Relaxed structures: amorphous Al89Si11 oxynitride with 29% N

A learned potential made each cell by melting and quenching, and DFT then relaxed it at 0 K.

A cell of the glass, with its volume free (Al37N17O40Si5), relaxed in r2SCAN+rVV10:
99
Lattice="10.2355 0 0 0 10.2355 0 0 0 10.2355" pbc="T T T"
O 6.571 1.301 0.071
Al 8.967 9.078 0.5
Al 4.77 3.547 0.626
O 7.199 8.979 0.651
O 2.781 0.902 1.145
Al 2.486 5.687 1.059
O 4.147 5.075 1.249
Al 5.35 6.369 1.163
O 8.158 2.605 1.436
N 1.562 3.98 1.51
Al 3.989 9.613 1.6
Al 1.26 9.91 1.559
O 6.9 5.931 1.728
Al 6.565 1.516 1.875
Al 2.037 2.263 2.045
O 0.512 1.313 2.057
N 4.698 7.806 2.065
N 9.888 8.97 2.14
O 5.322 2.832 2.197
Al 6.286 8.699 2.165
O 5.5 0.083 2.307
N 1.942 6.567 2.545
Al 9.275 2.057 2.67
O 9.6 6.067 2.895
N 2.577 9.408 2.903
Al 0.798 4.964 3.036
Al 7.862 6.27 3.094
Al 0.442 7.523 3.069
Al 3.255 7.716 3.229
N 7.832 0.894 3.255
O 7.491 8.078 3.319
Al 8.659 9.431 3.481
N 2.746 2.214 3.795
Al 4.477 2.966 3.784
N 9.965 3.314 3.871
Al 2.693 0.348 4.306
O 7.676 5.123 4.51
Si 7.089 1.271 4.74
O 5.517 1.834 4.665
O 4.443 4.513 4.72
Al 1.465 3.157 4.903
Si 8.736 3.869 4.919
N 1.511 4.998 4.862
N 3.589 7.463 5.019
N 0.407 7.644 4.953
O 9.029 9.774 5.139
Al 3.142 5.727 5.175
O 1.246 0.173 5.302
O 7.825 2.58 5.391
Si 0.168 9.118 5.702
O 3.823 10.084 5.741
O 6.613 0.102 5.791
Al 0.389 6.07 5.962
O 7.809 7.449 6.168
Si 3.854 8.463 6.32
Al 5.044 1.063 6.421
N 9.235 4.584 6.41
Al 7.747 5.783 6.414
O 1.746 2.585 6.511
Al 4.856 4.382 6.48
Al 6.914 8.798 6.704
Al 1.101 0.966 6.989
O 3.454 5.422 6.971
N 4.594 2.754 7.075
O 6.248 5.204 7.138
O 5.263 8.275 7.142
O 9.647 1.532 7.249
N 0.301 9.429 7.38
Al 9.023 3.124 7.658
O 2.917 8.261 7.726
N 0.684 6.548 7.789
Al 9.095 0.055 8.128
O 5.464 0.651 8.087
Al 2.963 2.731 8.054
O 7.546 9.448 8.215
O 2.31 1.028 8.279
O 7.493 2.533 8.324
Al 2.257 5.688 8.255
O 8.21 5.902 8.563
Al 1.184 8.417 8.613
Al 5.674 2.386 8.695
O 1.932 4.053 8.812
Al 6.525 5.501 8.909
Si 9.688 6.433 9.018
Al 4.121 7.869 9.123
O 9.634 3.12 9.368
O 9.622 7.978 9.521
Al 6.213 9.938 9.473
O 5.492 6.757 9.598
Al 3.331 0.695 9.67
N 4.014 2.437 9.672
O 6.04 4.055 9.724
O 2.828 6.59 9.696
O 9.123 0.45 9.877
Al 8.247 2.092 9.976
N 4.435 9.452 9.993
Al 0.689 3.974 10.112
O 1.582 9.259 10.14
O 0.119 5.615 10.234

A cell of the glass, with its volume free (Al38N16O41Si4), relaxed in r2SCAN+rVV10:
99
Lattice="10.2853 0 0 0 10.2853 0 0 0 10.2853" pbc="T T T"
N 5.173 9.663 0.02
O 8.14 10.253 0.042
O 9.046 3.161 0.131
Al 0.719 7.128 0.104
Al 0.328 4.047 0.239
Al 7.26 3.637 0.434
Al 7.835 6.722 0.447
O 9.297 7.742 0.403
N 1.25 2.477 0.535
O 6.334 7.556 0.522
O 5.692 4.653 0.812
Al 3.667 10.186 0.757
Al 3.074 2.939 0.88
O 2.753 4.731 0.879
O 0.164 10.175 0.909
O 3.548 1.366 1.609
Al 5.772 8.792 1.742
Al 8.685 0.069 1.79
N 1.278 6.945 1.933
O 0.202 4.445 2.016
O 8.319 6.054 2.012
O 3.737 8.995 2.047
Al 0.25 2.665 2.204
O 6.905 3.021 2.189
O 6.951 10.095 2.27
Al 5.575 4.16 2.524
Al 2.471 5.469 2.49
Al 10.02 6.088 2.595
O 3.933 3.489 2.662
N 9.23 1.554 2.763
Al 2.442 8.158 2.883
Al 3.288 1.883 3.254
O 3.533 6.705 3.276
N 1.485 2.166 3.42
Al 7.569 6.629 3.508
N 6.27 7.992 3.491
Al 7.682 2.176 3.558
O 9.015 9.454 3.588
N 6.212 5.392 3.804
Al 0.277 0.755 3.859
N 1.43 9.44 4.049
O 1.989 4.841 4.122
Al 7.141 9.552 4.055
Al 5.011 6.844 4.247
N 9.465 6.708 4.274
Al 10.117 8.457 4.546
O 6.846 0.969 4.629
N 3.583 1.045 4.825
N 8.007 3.42 4.848
Al 1.439 3.193 4.919
O 5.273 3.439 5.023
Si 6.638 4.307 5.073
Si 2.677 9.975 5.231
O 3.632 8.656 5.265
O 0.14 1.54 5.56
O 0.16 4.075 5.704
Al 2.779 5.267 5.697
Al 0.045 5.811 5.676
O 7.143 9.172 5.832
Al 4.211 2.381 5.858
N 4.389 6.213 6.047
Al 9.138 2.895 6.145
O 2.801 3.486 6.115
O 10.007 9.012 6.236
N 1.618 6.665 6.312
O 6.858 5.221 6.448
Al 6.776 0.7 6.459
Al 3.232 7.582 6.598
O 1.946 10.163 6.789
Al 10.213 0.396 6.93
O 8.405 1.335 6.999
O 5.321 1.879 7.12
O 9.395 6.218 7.148
Si 5.586 5.845 7.225
Al 7.197 8.558 7.443
Al 10.272 7.733 7.498
O 9.115 3.529 7.848
O 6.076 7.25 7.977
O 3.722 8.512 8.03
O 6.527 10.064 8.027
O 5.155 4.7 8.308
O 8.693 8.41 8.278
Al 2.276 9.394 8.405
Al 9.087 5.148 8.485
Al 5.351 2.88 8.585
N 10.201 0.829 8.757
Al 8.664 2.089 8.851
N 0.915 8.325 8.984
Al 4.989 7.973 9.42
N 6.819 2.264 9.47
O 0.263 5.503 9.588
Al 9.512 9.263 9.643
Al 6.535 0.402 9.686
O 3.977 3.114 9.671
O 7.801 5.316 9.665
O 2.397 0.224 9.796
O 3.927 6.663 9.796
Al 4.268 5.007 10.036
Si 0.903 0.954 10.143

A cell of the glass, with its volume free (Al37N17O40Si5), relaxed in r2SCAN+rVV10:
99
Lattice="10.1104 0 0 0 10.1104 0 0 0 10.1104" pbc="T T T"
O 2.183 5.23 0.042
Al 9.566 1.574 0.142
N 8.963 5.791 0.121
N 8.55 8.88 0.114
N 0.266 3.226 0.166
O 5.635 8.793 0.275
O 2.849 2.205 0.598
Al 9.576 7.417 0.639
Al 7.337 5.145 0.84
O 5.081 3.935 0.957
Si 9.725 4.472 1.033
O 5.198 1.081 1.443
O 2.189 9.716 1.403
O 6.29 6.255 1.618
O 3.872 6.732 1.622
Al 4.206 2.54 1.746
Al 2.246 5.927 1.819
Si 8.443 9.411 1.777
N 9.048 0.956 1.854
O 8.283 3.946 1.869
Al 5.308 7.908 1.919
Al 4.792 5.287 2.15
O 0.418 5.436 2.107
N 9.594 8.146 2.357
O 3.03 4.491 2.549
Al 1.193 8.72 2.588
N 6.967 9.095 2.628
Al 2.911 0.337 2.866
O 4.277 9.314 2.992
Al 5.811 0.381 3.129
O 1.746 7.131 3.106
Al 8.125 2.684 3.24
O 0.714 2.841 3.155
Al 0.15 1.211 3.268
N 3.522 1.97 3.412
O 6.504 1.991 3.581
Al 10.056 6.635 3.61
Al 2.25 3.38 3.7
O 5.28 4.65 3.765
N 1.36 10.066 3.827
N 5.394 7.283 3.976
Al 7.182 7.897 4.036
O 8.298 6.454 4.137
O 8.974 1.55 4.419
O 7.733 3.769 4.744
Si 5.082 5.865 4.808
Al 4.385 8.581 4.817
O 0.674 5.472 4.867
N 5.283 0.138 5.141
Al 3.97 1.465 5.151
Al 6.371 2.677 5.285
O 0.317 7.879 5.323
O 2.738 8.252 5.294
Al 7.787 5.358 5.427
O 2.286 3.545 5.501
O 3.627 5.737 5.644
Al 1.875 6.711 5.569
N 7.49 8.679 5.643
Al 1.418 9.468 5.678
O 2.514 0.891 6.118
Al 9.084 1.602 6.136
O 6.164 5.702 6.055
N 4.761 2.711 6.232
Al 9.102 8.514 6.324
Al 0.304 4.719 6.433
Si 6.161 9.343 6.437
O 9.893 0.071 6.513
O 7.416 1.962 6.643
Al 1.715 2.352 6.708
O 0.057 2.92 6.664
Al 3.622 4.171 6.725
N 4.886 8.24 6.738
O 8.775 5.295 6.918
O 1.502 5.799 7.287
O 1.675 8.812 7.522
Al 5.137 6.646 7.717
Al 3.446 8.79 7.838
Al 4.112 1.814 7.911
O 9.195 7.823 7.931
N 6.604 9.937 8.037
N 2.687 3.04 8.08
O 4.651 4.915 8.071
Si 7.036 1.463 8.206
Al 8.178 5.943 8.503
O 6.719 6.99 8.522
O 3.595 7.204 8.629
Al 0.282 8.949 8.721
N 3.67 0.22 8.852
N 5.633 2.105 8.941
Al 2.039 6.481 8.905
O 8.361 1.676 9.028
Al 5.488 3.903 9.276
O 7.068 4.581 9.285
Al 7.043 8.576 9.254
O 0.683 0.48 9.43
Al 1.981 3.489 9.755
O 0.998 7.64 9.827
Al 5.211 0.359 9.903
Al 2.331 0.578 10.051

A cell of the glass, with its volume free (Al39N17O43Si5), relaxed in r2SCAN+rVV10:
104
Lattice="10.4731 0 0 0 10.4731 0 0 0 10.4731" pbc="T T T"
O 2.269 1.79 0.2
O 6.469 0.511 0.275
O 0.205 3.758 0.437
O 8.188 4.345 0.429
O 1.015 8.895 0.408
O 10.34 1.014 0.636
Al 1.227 7.217 0.633
O 3.642 9.828 0.55
Al 9.268 2.647 0.686
O 6.173 8.169 0.709
Al 7.333 9.514 0.83
O 5.218 5.261 0.86
Al 1.564 2.994 1.284
O 10.213 6.332 1.259
O 4.382 1.525 1.407
Al 6.751 4.706 1.535
Al 3.532 5.326 1.506
O 2.733 6.924 1.53
Al 2.84 0.581 1.627
O 7.438 6.253 2.119
Si 10.368 0.996 2.34
O 2.392 4.193 2.254
N 9.159 2.168 2.475
Al 6.359 7.663 2.509
O 7.619 8.981 2.47
N 1.497 1.659 2.637
Al 9.148 6.099 2.618
N 6.424 3.369 2.685
O 4.751 8.38 2.841
Al 5.194 2.072 2.853
N 10.314 9.982 3.077
Al 3.285 7.346 3.314
O 3.967 5.677 3.366
O 5.864 0.464 3.539
Al 7.99 3.047 3.482
Al 8.914 9.03 3.602
N 2.881 10.258 3.662
Al 3.211 4.139 3.852
O 8.643 4.741 3.859
O 1.586 7.626 3.909
N 3.82 2.452 4.041
Si 2.475 1.419 4.147
N 9.295 7.248 4.106
Al 1.248 9.425 4.063
Al 4.479 9.537 4.301
O 6.49 7.054 4.37
Al 7.941 6.169 4.764
Si 6.721 0.441 4.917
O 7.607 1.895 5.021
O 3.894 7.905 5.011
O 7.982 9.828 4.961
Al 0.345 7.352 5.162
O 2.34 4.282 5.425
Al 5.155 6.798 5.484
N 1.638 1.413 5.676
O 5.134 5.039 5.817
N 0.316 9.116 5.779
N 5.431 10.336 5.957
O 10.004 3.451 6.161
Al 1.278 3.092 6.294
Al 8.723 2.184 6.431
Al 9.002 9.444 6.43
O 7.956 5.699 6.48
O 0.277 6.325 6.646
Al 3.663 4.188 6.653
Al 0.791 0.185 6.778
O 9.458 0.67 6.903
O 4.903 2.905 6.93
Al 6.201 4.149 6.97
Al 9.565 4.996 6.979
N 5.433 7.414 7.233
Al 5.124 1.219 7.348
O 7.635 3.196 7.309
N 7.812 8.48 7.436
Al 6.083 9.222 7.482
O 2.593 8.025 7.67
O 6.734 0.707 7.918
N 3.496 5.484 7.931
N 1.97 3.394 8.013
Al 7.148 6.646 7.956
Si 3.909 7.159 7.971
Al 1.011 7.372 8.032
O 1.152 0.499 8.522
O 10.426 8.693 8.45
O 9.439 4.511 8.623
N 6.347 4.965 8.646
O 4.051 1.321 8.785
Al 2.313 1.79 8.947
Si 2.206 4.862 8.939
Al 8.794 8.355 8.976
O 5.168 9.475 9.011
Al 7.835 3.858 9.081
O 8.475 6.694 9.332
Al 7.639 0.696 9.405
N 1.085 6.116 9.44
Al 4.789 5.294 9.585
O 4.205 7.055 9.626
O 8.347 2.241 9.67
Al 0.151 10.07 9.938
N 8.66 9.776 10.055
Al 9.834 5.355 10.177
Al 4.745 0.62 10.311
O 3.171 4.549 10.266
Al 4.65 8.53 10.423

A cell of the glass, with its volume free (Al39N17O41Si4), relaxed in r2SCAN+rVV10:
101
Lattice="10.2628 0 0 0 10.2628 0 0 0 10.2628" pbc="T T T"
Al 7.285 1.582 0.021
O 9.445 8.543 0
Al 6.805 8.766 0.056
Al 5.198 6.294 0.346
Al 2.472 2.136 0.37
O 3.88 3.164 0.367
O 8.597 5.652 0.435
Al 3.551 9.309 0.447
Si 0.021 5.595 0.463
Si 9.338 9.954 0.746
O 7.686 10.208 0.655
N 0.53 4.071 0.821
Al 5.371 3.548 1.201
N 6.452 7.359 1.236
O 3.743 6.018 1.388
O 6.553 2.26 1.488
O 0.583 6.728 1.518
Al 2.459 7.308 1.581
O 1.58 1.883 1.823
Al 7.759 6.174 1.981
N 3.687 8.739 2.172
O 9.793 9.815 2.284
Al 0.785 3.532 2.551
Al 7.869 2.648 2.711
Al 5.423 8.11 2.674
O 4.797 4.087 2.795
Al 0.518 0.882 2.866
O 9.64 2.316 2.89
N 7.497 4.477 2.963
Al 3.345 5.327 3.178
O 8.724 7.091 3.199
O 2.214 6.688 3.259
O 2.475 3.688 3.421
Al 0.408 6.616 3.362
Al 3.242 9.882 3.619
N 4.517 0.97 3.696
O 5.444 6.585 3.714
Al 3.964 2.673 3.779
N 0.11 4.878 3.815
O 1.686 0.268 3.914
O 7.376 1.439 3.907
N 6.43 9.044 3.948
Al 5.941 4.773 4.077
Si 5.98 0.425 4.395
Al 8.918 8.5 4.407
Al 8.597 4.796 4.46
O 0.287 7.748 4.762
O 4.929 3.435 5.111
O 3.547 5.568 5.072
Al 6.483 7.423 5.064
O 3.476 8.869 5.072
O 9.344 10.078 5.144
Al 0.714 4.291 5.447
N 7.053 5.451 5.416
Al 8.103 0.988 5.55
O 9.269 3.511 5.608
Al 3.7 7.212 5.672
O 8.009 7.872 5.858
N 6.367 0.773 6.049
Al 3.77 4.194 6.24
Al 0.771 7.364 6.424
O 5.329 7.503 6.417
N 2.014 3.605 6.554
O 0.467 5.656 6.615
Al 2.889 9.444 6.698
Al 10.235 10.194 6.803
N 1.678 0.441 7.009
Si 6.661 5.013 6.996
O 9.049 1.294 7.099
N 2.511 7.576 7.07
Al 8.874 3.034 7.243
Al 5.959 2.059 7.272
O 5.015 4.939 7.357
Al 2.31 2.051 7.539
N 7.153 3.503 7.592
Al 8.309 7.662 7.581
N 10.029 8.428 7.6
O 4.313 9.708 7.725
N 4.177 2.374 7.913
Al 1.198 4.717 8.034
O 7.617 5.962 8.047
Al 5.397 8.343 7.987
O 9.923 3.816 8.381
O 7.079 8.493 8.562
O 2.838 5.121 8.767
Al 2.972 6.918 8.757
O 6.274 1.29 8.932
Al 4.584 0.716 8.967
Al 4.331 4.002 8.985
O 4.703 7.106 9.094
O 1.587 2.503 9.152
O 0.48 6.185 9.238
Al 0.542 8.048 9.284
Al 7.625 4.554 9.423
Al 10.163 2.756 9.899
O 8.326 2.972 10.044
O 3.229 0.649 10.134
N 5.866 4.662 10.088
N 2.269 8.087 10.059
O 5.207 9.478 10.055
O 9.92 0.98 10.251

A cell of the glass, with its volume free (Al36N16O40Si5), relaxed in r2SCAN+rVV10:
97
Lattice="10.124 0 0 0 10.124 0 0 0 10.124" pbc="T T T"
Al 8.908 1.975 0.438
Al 1.972 5.473 0.364
O 8.052 0.419 0.518
O 8.131 7.342 0.738
Al 1.361 2.461 0.799
Al 8.085 5.49 0.833
O 1.365 7.062 0.915
O 7.685 3.107 1.047
O 3.579 5.267 1.067
Al 5.275 5.282 1.135
N 3.128 1.99 1.199
Al 6.543 8.009 1.282
N 1.449 4.149 1.497
O 2.275 9.232 1.695
N 10.066 1.955 1.96
Al 3.312 3.73 2.091
O 5.356 3.827 2.135
O 5.536 6.738 2.107
Al 7.943 0.201 2.298
Al 2.975 0.619 2.444
Al 10.107 3.782 2.488
N 8.451 4.872 2.564
Al 1.492 7.765 2.607
Al 7.046 3.425 2.713
N 6.633 9.158 2.651
O 7.462 1.699 3.09
O 9.999 7.084 3.081
O 9.335 9.738 3.257
O 4.396 0.553 3.437
Al 0.182 1.074 3.569
O 2.792 6.787 3.594
Al 4.579 6.799 3.559
O 1.946 1.293 3.821
Si 9.297 5.746 3.792
O 3.197 3.785 3.88
Si 5.625 9.691 3.864
N 0.324 4.479 4.194
O 1.253 8.668 4.334
O 6.852 3.604 4.483
O 4.814 8.315 4.452
Al 9.55 8.372 4.468
Al 2.049 4.802 4.83
Al 7.512 1.895 4.863
O 9.419 1.92 4.897
Al 3.058 2.199 5.029
O 5.01 5.863 5.017
N 6.382 0.356 5.212
N 8.841 6.551 5.2
Al 2.331 7.672 5.227
Al 5.616 4.232 5.571
Al 0.141 3.259 5.655
O 4.699 2.677 5.823
O 9.059 9.262 5.934
N 1.939 3.308 6.103
N 1.664 6.19 6.078
Al 5.083 7.379 6.117
O 6.73 7.903 6.2
O 3.334 0.656 6.265
Al 5.122 1.018 6.432
Al 7.359 9.517 6.489
O 7.364 2.235 6.605
Al 10.056 6.035 6.58
O 3.439 7.876 6.588
Al 7.706 6.565 6.711
N 9.458 4.198 7.036
N 6.725 4.887 7.014
Si 7.847 3.605 7.309
O 3.87 4.859 7.328
O 0.969 0.152 7.378
Si 2.454 0.633 7.711
Si 2.641 3.687 7.656
Al 2.744 6.33 7.651
Al 9.703 9.174 7.702
O 5.509 9.924 7.732
N 9.169 7.149 7.786
O 5.234 6.957 7.933
O 8.035 9.83 8.13
N 2.869 2.156 8.387
Al 5.472 5.234 8.418
N 1.746 4.844 8.657
Al 4.519 8.503 8.654
O 7.931 3.104 8.846
Al 0.001 4.137 8.813
O 3.073 9.741 8.936
O 3.043 7.331 9.143
Al 6.729 0.062 9.326
O 4.839 3.69 9.3
O 0.328 8.716 9.389
O 0.182 2.52 9.559
Al 9.446 7.238 9.617
Al 4.104 2.092 9.741
O 5.792 1.521 9.783
Al 6.49 3.261 9.897
O 9.515 5.401 9.914
N 6.54 5.261 10.006
O 5.762 8.76 9.989
Al 1.983 8.536 10.05
